Relaxed structures: R-3c LaAlO3(11-20) on P2/c InNbO4(110)

1 cell of LaAlO3(11-20) on 1 of InNbO4(110), with [1-10-1] along [001]; the film is strained by −0.1% and −3.7% in the plane and +0.9% along its normal. The learned potential PET-MAD placed the film on the substrate, for up to three pairs of terminations. DFT then relaxed up to 6 Å on each side of the interface, with the rest of the substrate held and the rest of the film rigid, and the same atoms of each slab alone.

The interface (14 Al, 10 In, 14 La, 10 Nb and 82 O atoms), relaxed in r2SCAN+rVV10:
130
Lattice="5.1463 0 0 -0.0866 7.5468 0 0 0 51.2" pbc="T T F"
O 1.282 1.048 6.844
O 1.757 4.556 6.902
In 1.54 6.582 7.474
Nb 1.272 2.817 7.554
O 4.702 3.191 7.957
O 3.398 7.212 8.097
O 2.146 2.551 9.186
O 0.525 6.237 9.276
Nb 4.002 7.186 9.819
In 3.981 3.42 9.894
O 4.817 1.367 10.076
O 3.052 5.285 10.101
O 2.441 0.002 10.89
O 0.628 3.933 10.957
In 1.429 1.82 11.182
Nb 1.42 5.631 11.167
O 4.949 6.615 11.686
O 3.192 2.847 11.85
O 2.173 5.521 12.889
O 0.463 1.754 13.042
In 3.946 6.555 13.545
Nb 3.99 2.767 13.557
O 3.036 0.854 13.797
O 4.746 4.478 13.764
O 2.37 3.097 14.645
O 0.573 7.02 14.678
Nb 1.416 1.184 14.884
In 1.373 4.943 14.897
O 4.943 2.197 15.399
O 3.146 5.977 15.553
O 2.173 1.089 16.605
O 0.376 4.869 16.758
In 3.946 2.123 17.26
Nb 3.903 5.882 17.273
O 4.746 0.046 17.479
O 2.949 3.969 17.512
O 0.573 2.589 18.393
O 2.284 6.212 18.36
In 1.373 0.511 18.612
Nb 1.33 4.299 18.6
O 4.857 5.312 19.115
O 3.146 1.545 19.268
O 2.049 4.202 20.334
O 0.439 0.438 20.483
Nb 3.969 1.43 20.934
In 3.837 5.225 20.962
O 4.664 3.173 21.197
O 2.879 7.118 21.204
O 2.427 1.824 22.188
O 0.374 5.697 22.227
Nb 1.331 7.318 22.405
In 1.199 3.566 22.471
O 4.97 0.851 22.765
O 2.818 4.976 22.919
O 4.896 3.411 24.071
O 2.059 7.489 24.105
In 3.694 1.423 24.252
Nb 3.446 4.527 24.636
O 2.317 2.936 24.769
O 4.642 5.575 25.717
O 4.836 1.377 25.992
O 2.159 5.324 25.952
La 0.932 3.49 26.807
O 3.648 3.48 27
La 0.911 7.17 26.993
Al 3.641 1.612 27.347
Al 3.51 5.417 27.262
O 3.345 7.295 27.375
O 2.041 1.775 28.165
O 4.952 5.343 28.371
O 2.363 5.226 28.639
O 4.682 1.67 28.749
O 0.997 7.277 29.671
Al 1.005 1.611 29.826
Al 0.982 5.373 29.827
La 3.56 3.522 29.885
La 3.529 7.237 29.897
O 0.969 3.487 30.023
O 2.43 1.529 31.051
O 4.761 5.481 31.113
O 5.008 1.481 31.34
O 2.181 5.471 31.296
O 3.576 3.49 32.406
Al 3.597 1.603 32.554
La 1.002 3.49 32.55
Al 3.554 5.376 32.554
La 0.959 7.263 32.559
O 3.533 7.263 32.703
O 2.239 1.704 33.831
O 4.912 5.275 33.831
O 4.812 1.704 33.977
O 2.339 5.275 33.977
O 0.96 7.263 35.105
La 3.532 7.263 35.249
Al 1.024 1.603 35.253
La 3.575 3.49 35.257
Al 0.981 5.376 35.253
O 1.003 3.49 35.402
O 2.382 1.502 36.529
O 4.769 5.477 36.529
O 4.955 1.502 36.676
O 2.196 5.477 36.676
O 3.576 3.49 37.803
La 1.002 3.49 37.947
Al 3.597 1.603 37.952
Al 3.554 5.376 37.952
La 0.959 7.263 37.956
O 3.533 7.263 38.1
O 2.185 1.689 39.162
O 4.966 5.288 39.161
O 4.771 1.681 39.42
O 2.381 5.298 39.421
O 0.959 7.262 40.544
La 3.575 3.49 40.637
La 3.531 7.264 40.619
Al 1.017 1.609 40.653
Al 0.986 5.37 40.654
O 1.004 3.49 40.759
O 2.455 1.542 41.752
O 4.693 5.434 41.751
O 4.998 1.552 42.239
O 2.149 5.428 42.246
Al 3.411 1.587 43.256
O 3.575 3.488 43.316
Al 3.738 5.393 43.257
La 1.001 3.491 43.418
La 0.958 7.267 43.471
O 3.534 7.265 43.473
O 2 1.628 44.396
O -0.001 5.352 44.398

The strained slab of R-3c LaAlO3(11-20) alone (14 Al, 14 La and 42 O atoms), relaxed in r2SCAN+rVV10:
70
Lattice="5.1463 0 0 -0.0866 7.5468 0 0 0 32" pbc="T T F"
O 0.07 1.579 6.851
O 1.976 5.4 6.851
La 1.023 3.49 7.765
O 3.597 3.49 7.778
La 0.98 7.263 7.816
O 3.553 7.263 7.923
Al 3.808 1.619 7.983
Al 3.386 5.36 7.983
O 2.217 1.651 8.989
O 4.977 5.328 8.99
O 4.758 1.66 9.491
O 2.436 5.318 9.491
O 0.981 7.263 10.473
Al 1.048 1.595 10.592
La 3.597 3.489 10.619
Al 0.999 5.384 10.592
La 3.554 7.263 10.599
O 1.023 3.489 10.693
O 2.45 1.524 11.815
O 4.744 5.455 11.815
O 5.033 1.514 12.088
O 2.161 5.464 12.088
O 3.598 3.489 13.153
Al 3.619 1.603 13.302
La 1.024 3.489 13.297
Al 3.575 5.376 13.302
La 0.98 7.263 13.306
O 3.554 7.263 13.45
O 2.261 1.704 14.578
O 4.934 5.275 14.578
O 4.834 1.704 14.724
O 2.36 5.275 14.724
O 0.981 7.263 15.852
Al 1.046 1.602 16
La 3.597 3.489 16.004
Al 1.002 5.376 16
La 3.554 7.263 15.996
O 1.024 3.489 16.149
O 2.404 1.501 17.277
O 4.79 5.477 17.276
O 4.977 1.501 17.423
O 2.218 5.477 17.423
O 3.598 3.489 18.55
Al 3.619 1.603 18.699
La 1.024 3.489 18.695
Al 3.575 5.376 18.699
La 0.98 7.263 18.703
O 3.554 7.263 18.848
O 2.206 1.689 19.909
O 4.987 5.288 19.908
O 4.792 1.681 20.167
O 2.402 5.298 20.169
O 0.98 7.262 21.291
Al 1.039 1.608 21.4
La 3.596 3.49 21.384
Al 1.008 5.369 21.401
La 3.553 7.264 21.366
O 1.026 3.49 21.506
O 2.476 1.542 22.499
O 4.715 5.433 22.498
O 5.019 1.552 22.986
O 2.17 5.428 22.993
Al 3.433 1.587 24.003
Al 3.76 5.393 24.004
O 3.596 3.487 24.063
La 1.023 3.49 24.166
La 0.98 7.266 24.218
O 3.555 7.264 24.22
O 2.022 1.628 25.143
O 0.021 5.352 25.145

The interface (14 Al, 10 In, 14 La, 10 Nb and 82 O atoms), relaxed in r2SCAN+rVV10:
130
Lattice="5.1463 0 0 -0.0866 7.5468 0 0 0 51.2" pbc="T T F"
O 1.282 1.048 6.87
O 1.757 4.556 6.928
In 1.54 6.582 7.5
Nb 1.272 2.817 7.58
O 4.702 3.191 7.983
O 3.398 7.212 8.123
O 2.146 2.551 9.212
O 0.525 6.237 9.302
Nb 4.002 7.186 9.845
In 3.981 3.42 9.92
O 4.817 1.367 10.102
O 3.052 5.285 10.127
O 2.441 0.002 10.916
O 0.628 3.933 10.983
In 1.429 1.82 11.208
Nb 1.42 5.631 11.193
O 4.949 6.615 11.712
O 3.192 2.847 11.876
O 2.173 5.521 12.915
O 0.463 1.754 13.068
Nb 3.99 2.767 13.584
In 3.946 6.555 13.571
O 3.036 0.854 13.823
O 4.746 4.478 13.79
O 2.37 3.097 14.671
O 0.573 7.02 14.704
Nb 1.416 1.184 14.91
In 1.373 4.943 14.923
O 4.943 2.197 15.425
O 3.146 5.977 15.579
O 2.173 1.089 16.631
O 0.376 4.869 16.784
In 3.946 2.123 17.286
Nb 3.903 5.882 17.299
O 4.746 0.046 17.505
O 2.949 3.969 17.538
O 0.573 2.589 18.419
O 2.284 6.212 18.386
In 1.373 0.511 18.638
Nb 1.33 4.299 18.626
O 4.857 5.312 19.141
O 3.146 1.545 19.294
O 2.089 4.216 20.349
O 0.405 0.454 20.51
Nb 3.923 1.447 20.996
In 3.875 5.235 21.009
O 4.662 3.164 21.197
O 2.881 7.077 21.255
O 2.33 1.795 22.123
O 0.473 5.715 22.171
In 1.281 3.625 22.337
Nb 1.302 7.396 22.378
O 4.868 0.829 22.84
O 3.024 4.702 23.006
O 0.212 3.516 24.095
O 1.98 7.419 24.107
In 3.883 0.832 24.623
Nb 3.756 4.253 24.676
O 2.897 2.601 25.252
O 4.907 5.511 25.715
O 2.455 5.244 25.855
O 0.148 1.671 26.017
O 3.623 0.004 26.699
La 1.152 7.297 26.818
La 1.226 3.607 26.965
Al 3.738 5.603 27.159
Al 3.894 1.813 27.251
O 3.928 3.676 27.37
O 2.388 1.702 28.269
O 5.064 5.852 28.406
O 2.503 5.736 28.474
O 4.977 1.57 28.625
O 1.172 3.706 29.571
Al 1.217 1.791 29.783
La 3.792 3.702 29.847
Al 1.2 5.604 29.776
La 3.73 7.452 29.873
O 1.224 7.473 30.054
O 2.538 1.946 31.127
O 2.492 5.436 31.142
O 5.114 1.939 31.191
O 5.063 5.487 31.168
O 3.741 7.473 32.369
Al 3.805 1.813 32.518
La 1.21 3.7 32.522
Al 3.762 5.587 32.518
La 1.167 7.473 32.513
O 3.784 3.7 32.666
O 0.017 1.712 33.794
O 2.404 5.688 33.794
O 2.59 1.712 33.94
O 4.977 5.688 33.94
O 1.211 3.7 35.068
Al 1.232 1.813 35.216
La 3.783 3.7 35.212
Al 1.189 5.587 35.216
La 3.74 7.473 35.22
O 1.167 7.473 35.365
O 5.02 1.914 36.492
O 2.547 5.485 36.492
O 2.447 1.914 36.639
O -0.027 5.485 36.639
O 3.741 7.473 37.766
Al 3.805 1.813 37.915
La 1.21 3.7 37.919
Al 3.762 5.587 37.915
La 1.167 7.473 37.911
O 3.784 3.7 38.063
O 2.468 1.714 39.202
O -0.046 5.683 39.2
O 5.05 1.735 39.309
O 2.518 5.664 39.311
O 1.212 3.7 40.503
Al 1.24 1.807 40.616
La 3.782 3.702 40.581
Al 1.18 5.591 40.617
La 3.739 7.475 40.606
O 1.167 7.472 40.725
O 2.644 1.875 41.75
O 4.922 5.522 41.75
O 0.038 1.868 42.176
O 2.382 5.532 42.18
Al 3.613 1.833 43.237
Al 3.954 5.567 43.238
O 3.741 7.475 43.313
La 1.21 3.701 43.438
O 3.783 3.699 43.446
La 1.167 7.476 43.369
O 2.191 1.789 44.371
O 0.225 5.611 44.373

The strained slab of R-3c LaAlO3(11-20) alone (14 Al, 14 La and 42 O atoms), relaxed in r2SCAN+rVV10:
70
Lattice="5.1463 0 0 -0.0866 7.5468 0 0 0 32" pbc="T T F"
O 0.274 1.84 6.839
O 2.147 5.569 6.839
La 1.211 3.705 7.827
La 1.167 7.479 7.762
O 3.74 7.479 7.766
O 3.784 3.705 7.893
Al 4.002 1.798 7.966
Al 3.565 5.613 7.966
O 2.427 1.765 9.017
O -0.006 5.645 9.018
O 4.964 1.755 9.456
O 2.604 5.654 9.456
O 1.21 3.705 10.468
Al 1.22 1.826 10.592
La 3.784 3.705 10.595
Al 1.202 5.584 10.592
La 3.741 7.478 10.621
O 1.168 7.478 10.699
O 2.564 1.897 11.891
O 5.005 5.513 11.892
O -0.004 1.919 12.009
O 2.426 5.49 12.009
O 3.741 7.478 13.153
Al 3.806 1.818 13.302
La 1.211 3.705 13.306
Al 3.762 5.591 13.302
La 1.167 7.478 13.298
O 3.784 3.705 13.45
O 0.018 1.717 14.578
O 2.404 5.693 14.578
O 2.59 1.717 14.725
O 4.978 5.693 14.725
O 1.211 3.705 15.852
Al 1.232 1.818 16.001
La 3.784 3.705 15.996
Al 1.189 5.591 16.001
La 3.74 7.478 16.005
O 1.168 7.478 16.149
O 5.021 1.919 17.277
O 2.547 5.49 17.277
O 2.448 1.919 17.423
O -0.026 5.49 17.423
O 3.741 7.478 18.551
Al 3.806 1.818 18.699
La 1.211 3.705 18.703
Al 3.762 5.591 18.699
La 1.167 7.478 18.695
O 3.784 3.705 18.848
O 2.469 1.719 19.986
O -0.045 5.688 19.984
O 5.051 1.74 20.093
O 2.519 5.669 20.095
O 1.213 3.705 21.288
Al 1.24 1.812 21.4
La 3.783 3.707 21.365
Al 1.181 5.596 21.401
La 3.739 7.48 21.39
O 1.167 7.477 21.51
O 2.644 1.88 22.534
O 4.923 5.527 22.535
O 0.038 1.873 22.96
O 2.383 5.537 22.964
Al 3.613 1.838 24.021
Al 3.955 5.572 24.022
O 3.742 7.48 24.097
La 1.21 3.706 24.222
O 3.784 3.704 24.23
La 1.167 7.481 24.153
O 2.192 1.794 25.155
O 0.226 5.616 25.157

The interface (14 Al, 10 In, 14 La, 10 Nb and 82 O atoms), relaxed in r2SCAN+rVV10:
130
Lattice="5.1463 0 0 -0.0866 7.5468 0 0 0 51.2" pbc="T T F"
O 1.282 1.048 6.529
O 1.757 4.556 6.586
Nb 1.272 2.817 7.239
In 1.54 6.582 7.159
O 4.702 3.191 7.641
O 3.398 7.212 7.782
O 2.146 2.551 8.87
O 0.525 6.237 8.96
Nb 4.002 7.186 9.503
In 3.981 3.42 9.579
O 4.817 1.367 9.76
O 3.052 5.285 9.785
O 2.441 0.002 10.575
O 0.628 3.933 10.641
In 1.429 1.82 10.866
Nb 1.42 5.631 10.852
O 4.949 6.615 11.37
O 3.192 2.847 11.534
O 2.173 5.521 12.574
O 0.463 1.754 12.727
Nb 3.99 2.767 13.242
In 3.946 6.555 13.229
O 4.746 4.478 13.448
O 3.036 0.854 13.481
O 2.37 3.097 14.329
O 0.573 7.02 14.363
Nb 1.416 1.184 14.569
In 1.373 4.943 14.581
O 4.943 2.197 15.084
O 3.146 5.977 15.237
O 2.173 1.089 16.289
O 0.376 4.869 16.442
In 3.946 2.123 16.945
Nb 3.903 5.882 16.957
O 4.746 0.046 17.164
O 2.949 3.969 17.197
O 2.284 6.212 18.045
O 0.573 2.589 18.078
In 1.373 0.511 18.297
Nb 1.33 4.299 18.284
O 4.857 5.312 18.799
O 3.146 1.545 18.952
O 2.128 4.231 19.989
O 0.374 0.434 20.165
Nb 3.911 1.452 20.667
In 3.902 5.237 20.686
O 4.714 3.142 20.85
O 2.893 7.064 20.975
O 2.281 1.792 21.712
O 0.502 5.715 21.828
In 1.343 3.659 21.953
Nb 1.26 7.444 22.023
O 4.811 0.883 22.549
O 3.171 4.484 22.666
O 1.816 7.517 23.763
O 0.547 3.723 23.872
In 3.851 0.501 24.327
Nb 4.009 4.159 24.339
O 3.194 2.52 24.925
O 3.663 5.973 24.948
O 4.659 0.552 26.319
O 4.616 4.155 26.401
O 1.031 6.131 27.305
La 3.543 6.117 27.301
La 3.545 2.356 27.393
Al 0.871 0.455 27.531
O 1.07 2.36 27.532
Al 0.83 4.263 27.561
O 2.361 0.396 28.619
O 2.294 4.318 28.673
O 4.928 0.389 28.945
O 4.869 4.341 28.944
O 3.514 2.358 30.036
Al 3.534 0.476 30.141
La 0.948 2.368 30.164
Al 3.508 4.245 30.154
La 0.929 6.133 30.168
O 3.451 6.137 30.301
O 2.164 0.571 31.403
O 4.784 4.147 31.517
O 2.209 4.156 31.495
O 4.74 0.568 31.595
O 0.903 6.135 32.705
La 3.477 6.135 32.849
Al 0.969 0.475 32.853
La 3.521 2.362 32.857
Al 0.925 4.248 32.853
O 0.947 2.362 33.002
O 2.327 0.374 34.13
O 4.713 4.349 34.13
O 4.9 0.374 34.276
O 2.141 4.349 34.276
O 3.52 2.362 35.404
La 0.947 2.362 35.548
Al 3.542 0.475 35.552
Al 3.499 4.248 35.552
La 0.904 6.135 35.556
O 3.477 6.135 35.7
O 2.184 0.576 36.828
O 4.857 4.147 36.828
O 4.757 0.576 36.975
O 2.283 4.147 36.975
O 0.903 6.135 38.102
La 3.477 6.135 38.246
Al 0.969 0.475 38.251
La 3.521 2.362 38.255
Al 0.925 4.248 38.251
O 0.947 2.362 38.399
O 4.684 4.335 39.484
O 2.266 0.383 39.587
O 4.834 0.384 39.589
O 2.122 4.347 39.69
O 3.488 2.363 40.821
La 0.974 2.345 40.911
La 0.914 6.147 40.937
Al 3.543 0.47 40.951
Al 3.491 4.252 40.952
O 3.486 6.133 41.067
O 4.923 4.17 42.096
O 4.901 0.571 42.163
O 2.291 0.526 42.39
O 2.313 4.187 42.466
Al 0.836 0.495 43.584
Al 0.812 4.219 43.564
La 3.593 2.338 43.743
O 1.042 6.141 43.681
La 3.545 6.118 43.701
O 1.119 2.352 43.856
O 4.535 0.442 44.708
O 4.513 4.258 44.67

The strained slab of R-3c LaAlO3(11-20) alone (14 Al, 14 La and 42 O atoms), relaxed in r2SCAN+rVV10:
70
Lattice="5.1463 0 0 -0.0866 7.5468 0 0 0 32" pbc="T T F"
O 4.492 4.214 6.836
O 4.552 0.492 6.875
O 1.065 6.13 7.683
La 3.578 2.354 7.83
La 3.536 6.122 7.76
O 1.083 2.37 7.871
Al 0.846 0.449 7.977
Al 0.784 4.275 7.957
O 2.353 0.408 9.065
O 2.25 4.312 9.134
O 4.964 0.393 9.444
O 4.858 4.35 9.378
O 3.523 2.363 10.454
Al 3.532 0.481 10.588
La 0.954 2.378 10.601
Al 3.5 4.248 10.589
La 0.93 6.125 10.623
O 3.446 6.14 10.729
O 2.155 0.581 11.845
O 2.217 4.154 11.949
O 4.787 4.152 11.954
O 4.722 0.57 12.061
O 0.902 6.139 13.153
Al 0.967 0.479 13.302
La 3.519 2.365 13.306
Al 0.924 4.252 13.302
La 3.476 6.139 13.297
O 0.945 2.365 13.45
O 2.326 0.377 14.578
O 4.712 4.353 14.578
O 4.899 0.378 14.724
O 2.139 4.353 14.724
O 3.518 2.365 15.852
Al 3.541 0.479 16
La 0.946 2.365 15.996
Al 3.497 4.252 16
La 0.903 6.139 16.004
O 3.475 6.139 16.149
O 2.183 0.58 17.276
O 4.855 4.151 17.276
O 4.756 0.58 17.423
O 2.282 4.151 17.423
O 0.902 6.139 18.55
Al 0.967 0.479 18.699
La 3.519 2.365 18.703
Al 0.924 4.252 18.699
La 3.476 6.139 18.695
O 0.945 2.365 18.847
O 4.683 4.339 19.932
O 2.265 0.387 20.035
O 4.832 0.387 20.038
O 2.121 4.351 20.138
O 3.487 2.366 21.269
Al 3.542 0.474 21.399
La 0.973 2.348 21.359
Al 3.49 4.255 21.4
La 0.913 6.151 21.385
O 3.484 6.137 21.515
O 4.922 4.173 22.544
O 4.899 0.575 22.611
O 2.29 0.529 22.838
O 2.312 4.191 22.914
Al 0.835 0.499 24.032
Al 0.81 4.222 24.012
O 1.041 6.145 24.13
La 3.543 6.122 24.149
La 3.591 2.342 24.192
O 1.118 2.356 24.304
O 4.512 4.261 25.119
O 4.534 0.445 25.155
